Relaxed surfaces of Gd2Ti2O7 (Fd-3m)

Miller indices refer to the conventional cell with roughly a = 10.2 Å. A slab's termination, or an adsorbate's site, needn't be the most stable one. Unless it was free, the lattice is the bulk crystal's, which may come from another functional.

A (331) slab (20 Gd, 70 O and 20 Ti atoms), relaxed in r2SCAN with the first 44 atoms held:
110
Lattice="7.1967 0 0 3.5983 15.6848 0 0 0 26.914" pbc="T T F"
O 5.398 5.721 11.414
Ti 3.598 4.953 11.595
Ti 7.197 4.953 11.595
Ti 5.398 12.796 11.595
Gd 8.996 12.796 11.595
O 1.799 4.185 11.776
O 3.94 11.636 12.219
O 6.855 11.636 12.219
O 5.398 1.708 12.36
O 1.799 1.238 12.471
O 3.257 6.526 12.722
O 7.538 6.526 12.722
Gd 0 0 12.762
Gd 3.598 0 12.762
Ti 1.799 7.842 12.762
Gd 5.398 7.842 12.762
O 3.257 9.159 12.803
O 7.538 9.159 12.803
O 8.996 14.447 13.054
O 5.398 13.976 13.165
O 3.94 4.049 13.306
O 6.855 4.049 13.306
O 8.996 11.5 13.749
Gd 1.799 2.889 13.93
Ti 5.398 2.889 13.93
Ti 3.598 10.732 13.93
Ti 7.197 10.732 13.93
O 5.398 9.964 14.111
O 3.94 1.729 14.554
O 6.855 1.729 14.554
O 1.799 7.487 14.695
O 5.398 7.017 14.806
Gd 3.598 5.779 15.097
Gd 7.197 5.779 15.097
O 3.94 12.304 15.057
O 6.855 12.304 15.057
Ti 5.398 13.621 15.097
Gd 8.996 13.621 15.097
O 3.94 14.938 15.138
O 6.855 14.938 15.138
O 1.799 4.54 15.389
O 5.398 4.07 15.5
O 3.257 9.828 15.641
O 7.538 9.828 15.641
O 5.397 5.387 7.808
O 1.798 5.727 7.751
O 3.883 10.993 8.021
O 6.91 10.996 8.021
Gd 8.995 12.327 8.064
O 3.918 13.554 8.068
O 6.881 13.557 8.067
Ti 5.394 12.001 8.207
O 1.799 2.909 8.336
Gd 3.565 4.259 8.31
Gd 7.23 4.258 8.31
O 5.397 2.564 8.435
O 3.358 8.092 8.713
O 7.433 8.093 8.712
Ti 1.797 7.054 9.026
O 5.398 15.536 9.241
Gd 5.396 6.971 9.263
Ti 3.685 14.781 9.424
Ti 7.11 14.781 9.422
O 8.997 14.129 9.484
O 3.233 5.825 9.965
O 7.565 5.826 9.966
O 8.995 11.285 9.981
O 5.396 11.756 10.03
Gd 3.532 9.79 10.116
Gd 7.259 9.793 10.112
Ti 5.397 2.125 10.16
O 3.964 0.743 10.291
O 6.831 0.742 10.291
Gd 1.799 1.998 10.254
O 3.935 3.369 10.489
O 6.86 3.369 10.489
O 5.397 8.751 10.743
O 8.995 8.281 10.855
O 3.908 13.966 11.073
O 6.887 13.966 11.072
O 1.799 1.649 16.123
Gd 5.398 8.866 16.13
Ti 3.575 0.744 16.265
Ti 7.218 0.741 16.267
Ti 8.996 8.897 16.299
O 5.397 0.078 16.482
O 3.432 7.559 16.989
O 7.364 7.559 16.989
O 5.397 13.168 17.009
Ti 5.398 3.587 17.229
O 8.996 12.939 17.189
O 3.98 2.471 17.384
O 6.814 2.47 17.386
Gd 1.798 3.435 17.367
Gd 3.613 11.588 17.47
Gd 7.183 11.587 17.47
O 3.811 4.978 17.64
O 6.984 4.977 17.639
O 5.398 10.345 17.728
O 8.996 10.033 17.785
O 4.009 15.587 17.905
O 6.788 15.59 17.906
Ti 3.604 6.573 18.453
Ti 7.191 6.573 18.453
Ti 5.396 14.179 18.508
Gd 8.985 14.628 18.482
O 5.398 6.849 19.044
O 1.799 6.457 19.094
O 3.855 13.311 19.122
O 6.947 13.315 19.119

A (110) slab (12 Gd, 42 O and 12 Ti atoms), relaxed in r2SCAN with the first 26 atoms held:
66
Lattice="7.1967 0 0 0 10.1777 0 0 0 26.175" pbc="T T F"
Gd 1.799 2.544 11.288
Ti 5.398 2.544 11.288
Ti 1.799 7.633 11.288
Gd 5.398 7.633 11.288
O 3.94 1.272 11.63
O 6.855 1.272 11.63
O 0.341 8.905 11.63
O 3.257 8.905 11.63
Ti 0 0 13.088
Ti 3.598 0 13.088
O 1.799 0.789 13.088
O 5.398 3.334 13.088
O 1.799 3.817 13.088
Gd 0 5.089 13.088
Gd 3.598 5.089 13.088
O 5.398 6.361 13.088
O 1.799 6.844 13.088
O 5.398 9.388 13.088
O 3.94 1.272 14.545
O 6.855 1.272 14.545
O 0.341 8.905 14.545
O 3.257 8.905 14.545
Gd 1.799 2.544 14.887
Ti 5.398 2.544 14.887
Ti 1.799 7.633 14.887
Gd 5.398 7.633 14.887
O 3.873 1.413 7.444
O 6.921 1.411 7.444
Ti 5.399 2.354 7.823
Gd 1.802 2.802 7.771
O 3.947 3.942 8.068
O 6.848 3.941 8.068
O 1.799 1.447 9.422
O 1.799 4.426 9.443
O 1.799 8.656 9.509
O 5.397 8.97 9.524
Gd 0.036 10.112 9.522
Gd 3.562 10.112 9.522
O 5.398 1.805 9.562
Ti 3.705 4.958 9.586
Ti 7.09 4.958 9.586
O 5.398 5.791 9.575
O 0.352 6.362 10.917
O 3.246 6.362 10.916
O 3.904 3.794 10.998
O 6.891 3.794 10.998
O 3.904 3.794 15.177
O 6.891 3.794 15.177
O 0.352 6.362 15.259
O 3.246 6.362 15.258
O 5.397 1.804 16.613
Ti 3.705 4.958 16.589
Ti 7.091 4.958 16.589
O 5.396 5.79 16.6
O 1.799 4.426 16.732
O 1.799 8.656 16.666
O 5.398 8.97 16.651
Gd 0.036 10.112 16.653
Gd 3.563 10.113 16.653
O 1.799 1.447 16.753
O 3.947 3.94 18.107
O 6.848 3.943 18.107
Ti 5.396 2.354 18.352
Gd 1.795 2.802 18.404
O 3.875 1.41 18.731
O 6.922 1.413 18.731

A (331) slab (20 Gd, 70 O and 20 Ti atoms), relaxed in r2SCAN with the first 44 atoms held:
110
Lattice="7.1967 0 0 3.5983 15.6848 0 0 0 26.9438" pbc="T T F"
O 1.799 1.594 11.303
Ti 3.598 0.826 11.484
Ti 7.197 0.826 11.484
Gd 5.398 8.668 11.484
Ti 8.996 8.668 11.484
O 5.398 0.057 11.665
O 3.257 7.508 12.108
O 7.538 7.508 12.108
O 5.398 13.266 12.249
O 8.996 12.796 12.36
O 3.94 2.398 12.611
O 6.855 2.398 12.611
Gd 1.799 3.715 12.652
Ti 5.398 3.715 12.652
O 3.94 5.031 12.692
O 6.855 5.031 12.692
Gd 3.598 11.557 12.652
Gd 7.197 11.557 12.652
O 5.398 10.319 12.944
O 8.996 9.849 13.054
O 3.94 15.606 13.195
O 6.855 15.606 13.195
O 5.398 7.372 13.638
Ti 3.598 6.604 13.819
Ti 7.197 6.604 13.819
Ti 5.398 14.447 13.819
Gd 8.996 14.447 13.819
O 1.799 5.836 14
O 3.94 13.287 14.443
O 6.855 13.287 14.443
O 5.398 3.359 14.584
O 1.799 2.889 14.695
O 3.257 8.177 14.946
O 7.538 8.177 14.946
Gd 3.598 1.651 14.987
Gd 7.197 1.651 14.987
Gd 5.398 9.493 14.987
Ti 8.996 9.493 14.987
O 3.257 10.81 15.027
O 7.538 10.81 15.027
O 5.398 0.413 15.278
O 5.398 15.628 15.389
O 3.94 5.7 15.53
O 6.855 5.7 15.53
O 1.798 1.193 7.634
O 3.323 6.843 7.868
O 7.47 6.844 7.869
Gd 5.399 8.204 7.909
O 3.236 9.389 7.932
O 7.558 9.389 7.932
Ti 1.799 7.843 8.077
O 8.995 14.591 8.196
Gd 3.744 15.559 8.289
Gd 7.049 15.559 8.289
O 5.397 14.042 8.413
O 3.882 3.973 8.593
O 6.912 3.973 8.593
O 8.996 11.479 9.027
Gd 1.798 2.808 9.118
O 5.397 10.122 9.188
Ti 3.492 10.648 9.247
Ti 7.303 10.648 9.247
Ti 5.397 3.145 9.256
O 4.002 1.633 9.681
O 6.793 1.633 9.68
O 5.397 7.198 9.823
O 1.799 7.516 9.889
Gd 3.595 5.78 10.018
Gd 7.199 5.781 10.018
O 3.929 12.287 10.22
O 6.865 12.287 10.219
Gd 8.996 13.564 10.215
Ti 5.397 13.546 10.299
O 3.945 14.889 10.42
O 6.85 14.889 10.42
O 1.799 4.589 10.547
O 5.397 4.256 10.682
O 3.289 9.791 10.849
O 7.506 9.791 10.849
O 8.996 13.172 15.962
Gd 1.799 4.67 16.151
Ti 5.398 4.778 16.282
Ti 3.584 12.375 16.26
Ti 7.212 12.371 16.263
O 5.397 11.612 16.39
O 3.84 3.488 16.859
O 6.955 3.488 16.859
O 8.996 9.028 16.881
O 5.398 8.807 17.06
O 3.57 0.907 17.277
O 7.224 0.907 17.277
O 3.911 13.958 17.267
O 6.884 13.957 17.269
Gd 8.995 14.993 17.266
Gd 3.58 7.473 17.382
Gd 7.217 7.474 17.382
Ti 5.398 15.159 17.473
O 1.8 6.229 17.633
O 5.398 5.938 17.697
O 3.181 11.404 17.809
O 7.619 11.402 17.808
Ti 3.614 2.381 18.27
Ti 7.18 2.381 18.27
Ti 8.993 10.024 18.405
Gd 5.383 10.499 18.376
O 1.799 2.838 18.637
O 5.397 2.328 18.962
O 3.346 9.138 19.002
O 7.46 9.132 19.005
O 5.397 15.624 19.083

A (111) slab (8 Gd, 28 O and 8 Ti atoms, net moment 0.1 μB), relaxed in r2SCAN with the first 18 atoms held:
44
Lattice="7.1967 0 0 -3.5983 6.2325 0 0 0 25.6631" pbc="T T F"
O 0.341 2.275 11.186
O 3.257 2.275 11.186
O 1.799 4.799 11.186
Ti 1.799 1.039 11.641
Gd 5.398 1.039 11.641
Ti 0 4.155 11.641
Ti 3.598 4.155 11.641
O -1.799 3.511 12.097
O -3.257 6.035 12.097
O -0.341 6.035 12.097
O 1.799 1.433 13.566
O 0.341 3.958 13.566
O 3.257 3.958 13.566
O 5.398 1.039 13.845
Gd 0 0 14.579
Gd 3.598 0 14.579
Gd -1.799 3.116 14.579
Ti 1.799 3.116 14.579
O -1.794 3.405 7.88
O -3.343 6.085 7.882
O -0.248 6.084 7.88
O 1.801 3.115 8.042
Ti -1.789 5.188 8.507
Gd 0.021 2.085 8.734
Gd 3.582 2.087 8.731
Gd 1.803 5.172 8.734
O 5.399 1.038 9.543
O 1.799 0.605 9.875
O -0.378 4.374 9.875
O 3.974 4.372 9.875
O -1.799 5.193 15.644
O 0.266 2.232 15.684
O 3.332 2.231 15.684
O 1.799 4.886 15.684
O 3.993 0.229 17.542
O 6.798 0.23 17.543
Ti 0.067 2.116 17.495
Ti 3.531 2.116 17.495
O 5.397 2.66 17.542
Ti 1.8 5.117 17.495
Gd -1.795 5.191 17.797
O 1.798 1.477 18.078
O 0.376 3.938 18.076
O 3.219 3.937 18.078

A (111) slab (32 Gd, 112 O and 32 Ti atoms), relaxed in r2SCAN with the first 76 atoms held:
176
Lattice="14.3934 0 0 -7.1967 12.465 0 0 0 27.1322" pbc="T T F"
Ti 1.799 1.039 11.641
Gd 5.398 1.039 11.641
Ti 8.996 1.039 11.641
Gd 12.594 1.039 11.641
Ti 0 4.155 11.641
Ti 3.598 4.155 11.641
Ti 7.197 4.155 11.641
Ti 10.795 4.155 11.641
Ti -1.799 7.271 11.641
Gd 1.799 7.271 11.641
Ti 5.398 7.271 11.641
Gd 8.996 7.271 11.641
Ti -3.598 10.388 11.641
Ti 0 10.388 11.641
Ti 3.598 10.388 11.641
Ti 7.197 10.388 11.641
O -1.799 3.511 12.097
O 5.398 3.511 12.097
O -3.257 6.035 12.097
O -0.341 6.035 12.097
O 3.94 6.035 12.097
O 6.855 6.035 12.097
O -5.398 9.743 12.097
O 1.799 9.743 12.097
O -6.855 12.268 12.097
O -3.94 12.268 12.097
O 0.341 12.268 12.097
O 3.257 12.268 12.097
O 1.799 1.433 13.566
O 8.996 1.433 13.566
O 0.341 3.958 13.566
O 3.257 3.958 13.566
O 7.538 3.958 13.566
O 10.454 3.958 13.566
O -1.799 7.666 13.566
O 5.398 7.666 13.566
O -3.257 10.19 13.566
O -0.341 10.19 13.566
O 3.94 10.19 13.566
O 6.855 10.19 13.566
O 5.398 1.039 13.845
O 12.594 1.039 13.845
O 1.799 7.271 13.845
O 8.996 7.271 13.845
Gd 0 0 14.579
Gd 3.598 0 14.579
Gd 7.197 0 14.579
Gd 10.795 0 14.579
Gd -1.799 3.116 14.579
Ti 1.799 3.116 14.579
Gd 5.398 3.116 14.579
Ti 8.996 3.116 14.579
Gd -3.598 6.233 14.579
Gd 0 6.233 14.579
Gd 3.598 6.233 14.579
Gd 7.197 6.233 14.579
Gd -5.398 9.349 14.579
Ti -1.799 9.349 14.579
Gd 1.799 9.349 14.579
Ti 5.398 9.349 14.579
O -1.799 5.194 15.314
O 5.398 5.194 15.314
O -5.398 11.426 15.314
O 1.799 11.426 15.314
O 0.341 2.275 15.593
O 3.257 2.275 15.593
O 7.538 2.275 15.593
O 10.454 2.275 15.593
O 1.799 4.799 15.593
O 8.996 4.799 15.593
O -3.257 8.507 15.593
O -0.341 8.507 15.593
O 3.94 8.507 15.593
O 6.855 8.507 15.593
O -1.799 11.032 15.593
O 5.398 11.032 15.593
O -1.799 3.404 7.794
O -3.348 6.088 7.794
O -0.249 6.088 7.794
O 3.89 6.113 7.796
O 6.906 6.113 7.797
O -5.439 9.661 7.797
O 1.841 9.661 7.797
O -6.947 12.272 7.796
O 3.349 12.272 7.797
O 1.826 3.101 7.944
O 8.97 3.101 7.944
O 5.398 9.349 7.927
O -1.799 9.379 7.944
Ti -1.798 5.193 8.474
Gd 3.608 8.315 8.636
Gd 7.188 8.315 8.635
Gd 5.398 11.415 8.636
Gd -0.032 2.172 8.709
Gd 10.827 2.172 8.708
Gd 1.701 5.174 8.709
Gd 9.095 5.174 8.709
Ti 5.398 5.53 8.671
Gd -3.531 8.234 8.709
Gd -0.066 8.235 8.708
Ti -5.689 11.258 8.671
Ti 2.091 11.258 8.671
Gd 3.424 2.178 9.017
Gd 7.371 2.178 9.017
Gd -1.799 11.225 9.017
O 5.398 1.038 9.15
O 12.594 1.03 9.473
O 1.807 7.275 9.473
O 8.989 7.275 9.473
O 1.939 0.616 9.678
O 8.856 0.616 9.678
O 4.035 4.245 9.678
O 6.759 4.246 9.679
O 5.398 6.989 9.735
O 3.354 10.529 9.735
O 7.441 10.528 9.735
O -3.895 10.721 9.679
O 0.296 10.72 9.678
O -0.32 4.34 9.754
O 11.114 4.339 9.754
O -1.799 6.903 9.754
O 0.388 2.254 11.164
O 10.407 2.254 11.164
O 1.84 4.77 11.164
O 8.955 4.77 11.164
O 3.949 8.513 11.234
O 6.845 8.513 11.236
O -3.252 8.558 11.164
O -0.347 8.558 11.164
O 5.397 11.021 11.234
O 3.289 2.256 11.26
O 7.506 2.256 11.259
O -1.799 11.07 11.259
O 12.595 3.012 16.747
O 0.091 6.284 16.747
O 10.704 6.285 16.748
O 11.1 0.141 17.037
O 14.087 0.141 17.037
O 3.323 6.427 17.037
O 7.473 6.424 17.034
O 1.83 9.014 17.037
O 8.968 9.014 17.034
O 3.929 0.191 17.25
O 6.865 0.192 17.25
O 5.397 2.735 17.25
Ti 3.404 2.19 17.424
Ti 7.39 2.19 17.425
Ti 3.639 8.336 17.387
Ti 7.15 8.337 17.388
Ti -1.8 11.202 17.425
Ti 5.395 11.378 17.387
Ti -0.223 2.137 17.549
Ti 11.018 2.141 17.549
Gd -1.799 5.194 17.533
Ti 1.636 5.357 17.549
Ti 9.155 5.359 17.547
Ti -3.662 8.089 17.547
Ti 0.057 8.086 17.549
Gd 5.398 5.121 17.584
Gd -5.334 11.463 17.584
Gd 1.733 11.464 17.585
O 1.744 1.487 17.968
O 9.049 1.486 17.968
O 0.329 3.965 18.02
O 3.183 3.978 17.968
O 7.612 3.978 17.969
O 10.466 3.963 18.019
O -1.798 7.652 18.019
O 5.399 7.726 17.968
O -3.237 10.117 17.969
O -0.361 10.118 17.968
O 3.997 10.158 17.97
O 6.803 10.158 17.968
O 12.594 1.712 18.616
O 1.216 6.935 18.616
O 9.575 6.937 18.615
